Relaxed structures: Pt3Sn(111) on SnO2-ended BaSnO3(001) (cubic perovskite structure)

The metal film is strained to fit the substrate, and the learned potential PET-MAD placed it. DFT then relaxed the substrate's upper half and the film's two nearest planes, with the rest of the film rigid.

The interface (10 Ba, 30 O, 36 Pt and 22 Sn atoms), relaxed in r2SCAN+rVV10:
98
Lattice="4.1183 4.1183 0 -8.2366 12.3549 0 0 0 26.7047" pbc="T T F"
O 2.059 2.059 5.5
O -2.059 6.178 5.5
O 2.059 6.178 5.5
O -6.177 10.296 5.5
O -2.059 10.296 5.5
Ba 0 0 5.596
Ba 0 4.118 5.596
Ba -4.118 8.236 5.596
Ba 0 8.236 5.596
Ba -4.118 12.355 5.596
O 0 2.059 7.538
Sn 2.059 2.059 7.538
O -2.059 4.118 7.538
O 2.059 4.118 7.538
O -4.118 6.177 7.538
Sn -2.059 6.177 7.538
O 0 6.177 7.538
Sn 2.059 6.177 7.538
O -2.059 8.237 7.538
Sn -6.178 10.296 7.538
O -4.118 10.296 7.538
Sn -2.059 10.296 7.538
O -6.178 12.355 7.538
O -2.059 12.355 7.538
O -4.118 14.414 7.538
Ba -0.011 4.186 9.584
O 1.943 6.386 9.595
Ba -4.167 8.162 9.58
Ba -0.003 8.251 9.621
O -1.953 10.326 9.583
Ba -8.166 12.341 9.572
Ba -4.139 12.346 9.6
O -5.989 14.298 9.62
O -2.086 6.015 9.728
O -6.378 10.344 9.654
O 0.076 2.087 11.234
O 2.096 4.189 11.199
O -4.215 10.193 11.197
O -1.996 8.216 11.324
Sn 2.243 6.154 11.599
Sn -2.262 10.21 11.624
O -2.302 12.294 11.605
Sn 2.049 2.238 11.651
Sn -6.155 10.201 11.706
Sn -2.076 6.244 11.792
O 0.162 6.162 11.945
O -4.28 6.443 11.91
O -1.918 4.112 12.009
O -6.069 12.456 11.95
O -4.097 14.672 12.02
Sn -4.675 7.321 13.866
Sn 0.426 5.819 14.042
Sn -6.234 12.578 14.049
Pt 1.325 2.834 14.215
Pt -1.395 3.875 14.177
Pt 3.047 5.29 14.181
Pt -2.615 9.491 14.235
Pt -4.092 14.821 14.202
Pt -5.519 9.862 14.296
Pt -3.534 12.066 14.334
Pt -2.149 6.66 14.386
Pt 0.004 8.562 14.417
Sn 2.83 3.642 16.443
Pt 0.662 1.481 16.539
Pt 0.159 4.286 16.488
Pt 2.113 6.459 16.536
Sn -3.973 10.558 16.54
Pt -6.738 11.199 16.534
Pt -4.773 13.342 16.504
Sn -2.611 5.023 16.57
Pt -0.607 7.039 16.623
Pt -3.369 7.856 16.558
Pt -1.223 9.866 16.585
Pt -1.966 12.583 16.603
Sn -0.392 2.754 18.835
Pt 1.667 4.813 18.835
Pt -1.079 5.499 18.835
Pt -3.824 6.186 18.835
Pt 0.98 7.558 18.835
Sn -1.765 8.245 18.835
Pt -4.511 8.931 18.835
Pt -2.452 10.99 18.835
Pt -5.197 11.677 18.835
Pt -7.943 12.363 18.835
Sn -3.138 13.736 18.835
Pt -5.884 14.422 18.835
Pt 1.209 3.211 21.15
Pt -1.536 3.898 21.15
Pt 3.268 5.27 21.15
Sn 0.523 5.957 21.15
Pt -2.223 6.643 21.15
Pt -0.164 8.702 21.15
Pt -2.909 9.389 21.15
Pt -5.655 10.075 21.15
Sn -0.85 11.448 21.15
Pt -3.596 12.134 21.15
Sn -6.341 12.821 21.15
Pt -4.282 14.88 21.15

The strained film alone (36 Pt and 12 Sn atoms), relaxed in r2SCAN+rVV10:
48
Lattice="4.1183 4.1183 0 -8.2366 12.3549 0 0 0 26.7047" pbc="T T F"
Sn 0.538 5.891 14.092
Sn -0.833 11.381 14.055
Sn -6.321 12.747 14.087
Pt 1.306 3.072 14.308
Pt -1.422 3.93 14.314
Pt 3.214 5.246 14.302
Pt -2.271 6.62 14.281
Pt -0.062 8.576 14.293
Pt -2.803 9.409 14.303
Pt -5.553 9.946 14.302
Pt -3.636 12.111 14.292
Pt -4.174 14.909 14.31
Sn 2.852 3.656 16.505
Sn -2.641 5.035 16.498
Pt -0.618 7.044 16.545
Sn -4.014 10.516 16.501
Pt 0.757 1.553 16.557
Pt 0.149 4.328 16.563
Pt 2.132 6.434 16.562
Pt -3.362 7.794 16.557
Pt -1.236 9.808 16.563
Pt -6.718 11.188 16.561
Pt -1.992 12.534 16.553
Pt -4.732 13.291 16.562
Sn -0.392 2.754 18.835
Pt 1.667 4.813 18.835
Pt -1.079 5.499 18.835
Pt -3.824 6.186 18.835
Pt 0.98 7.558 18.835
Sn -1.765 8.245 18.835
Pt -4.511 8.931 18.835
Pt -2.452 10.99 18.835
Pt -5.197 11.677 18.835
Pt -7.943 12.363 18.835
Sn -3.138 13.736 18.835
Pt -5.884 14.422 18.835
Pt 1.209 3.211 21.15
Pt -1.536 3.898 21.15
Pt 3.268 5.27 21.15
Sn 0.523 5.957 21.15
Pt -2.223 6.643 21.15
Pt -0.164 8.702 21.15
Pt -2.909 9.389 21.15
Pt -5.655 10.075 21.15
Sn -0.85 11.448 21.15
Pt -3.596 12.134 21.15
Sn -6.341 12.821 21.15
Pt -4.282 14.88 21.15

The substrate's slab alone (10 Ba, 30 O and 10 Sn atoms), relaxed in r2SCAN+rVV10:
50
Lattice="4.1183 4.1183 0 -8.2366 12.3549 0 0 0 26.7047" pbc="T T F"
O 2.059 2.059 5.5
O -2.059 6.178 5.5
O 2.059 6.178 5.5
O -6.177 10.296 5.5
O -2.059 10.296 5.5
Ba 0 0 5.596
Ba 0 4.118 5.596
Ba -4.118 8.236 5.596
Ba 0 8.236 5.596
Ba -4.118 12.355 5.596
O 0 2.059 7.538
Sn 2.059 2.059 7.538
O -2.059 4.118 7.538
O 2.059 4.118 7.538
O -4.118 6.177 7.538
Sn -2.059 6.177 7.538
O 0 6.177 7.538
Sn 2.059 6.177 7.538
O -2.059 8.237 7.538
Sn -6.178 10.296 7.538
O -4.118 10.296 7.538
Sn -2.059 10.296 7.538
O -6.178 12.355 7.538
O -2.059 12.355 7.538
O -4.118 14.414 7.538
O 2.059 2.059 9.612
O -2.059 6.177 9.612
O 2.059 6.177 9.612
O -6.178 10.295 9.612
O -2.06 10.295 9.612
Ba 0 0 9.662
Ba 0 4.118 9.662
Ba -4.119 8.236 9.662
Ba 0 8.236 9.662
Ba -4.119 12.355 9.662
Sn 2.058 2.058 11.629
Sn -2.06 6.176 11.629
Sn 2.058 6.176 11.629
Sn -6.178 10.295 11.629
Sn -2.06 10.295 11.629
O -0.001 2.058 11.653
O -2.06 4.117 11.653
O 2.058 4.117 11.653
O -0.001 6.176 11.653
O -2.06 8.236 11.653
O -4.119 10.294 11.653
O -0.001 10.294 11.653
O -6.178 12.354 11.653
O -2.06 12.354 11.653
O -4.119 14.413 11.653

The strained film alone (36 Pt and 12 Sn atoms), relaxed in r2SCAN+rVV10:
48
Lattice="4.1183 4.1183 0 -8.2366 12.3549 0 0 0 26.7047" pbc="T T F"
Sn 1.102 5.634 13.778
Sn -4.389 7.007 13.778
Sn -5.762 12.498 13.778
Pt -0.274 0.819 13.978
Pt 1.801 2.891 13.978
Pt -0.964 3.584 13.99
Pt -1.647 6.31 13.978
Pt 0.428 8.382 13.978
Pt -2.337 9.075 13.99
Pt -5.063 9.755 13.978
Pt -3.02 11.801 13.978
Pt -3.71 14.566 13.99
Pt 1.308 1.307 16.235
Sn 3.361 3.374 16.189
Pt 0.624 4.065 16.241
Sn -2.13 4.747 16.189
Pt 2.669 6.112 16.241
Pt -0.064 6.798 16.235
Pt -2.822 7.485 16.241
Pt -0.749 9.556 16.241
Sn -3.502 10.238 16.189
Pt -6.24 10.929 16.241
Pt -1.437 12.289 16.235
Pt -4.195 12.976 16.241
Sn 0.134 2.479 18.518
Pt 2.193 4.538 18.518
Pt -0.552 5.224 18.518
Pt -3.298 5.91 18.518
Pt 1.507 7.283 18.518
Sn -1.238 7.97 18.518
Pt -3.984 8.656 18.518
Pt -1.925 10.715 18.518
Pt -4.67 11.402 18.518
Pt -7.416 12.088 18.518
Sn -2.611 13.461 18.518
Pt -5.357 14.147 18.518
Pt -0.323 0.877 20.833
Pt 1.736 2.936 20.833
Pt -1.01 3.623 20.833
Sn 1.049 5.682 20.833
Pt -1.696 6.368 20.833
Sn -4.442 7.054 20.833
Pt 0.363 8.427 20.833
Pt -2.382 9.114 20.833
Pt -5.128 9.8 20.833
Pt -3.069 11.859 20.833
Sn -5.814 12.546 20.833
Pt -3.755 14.605 20.833
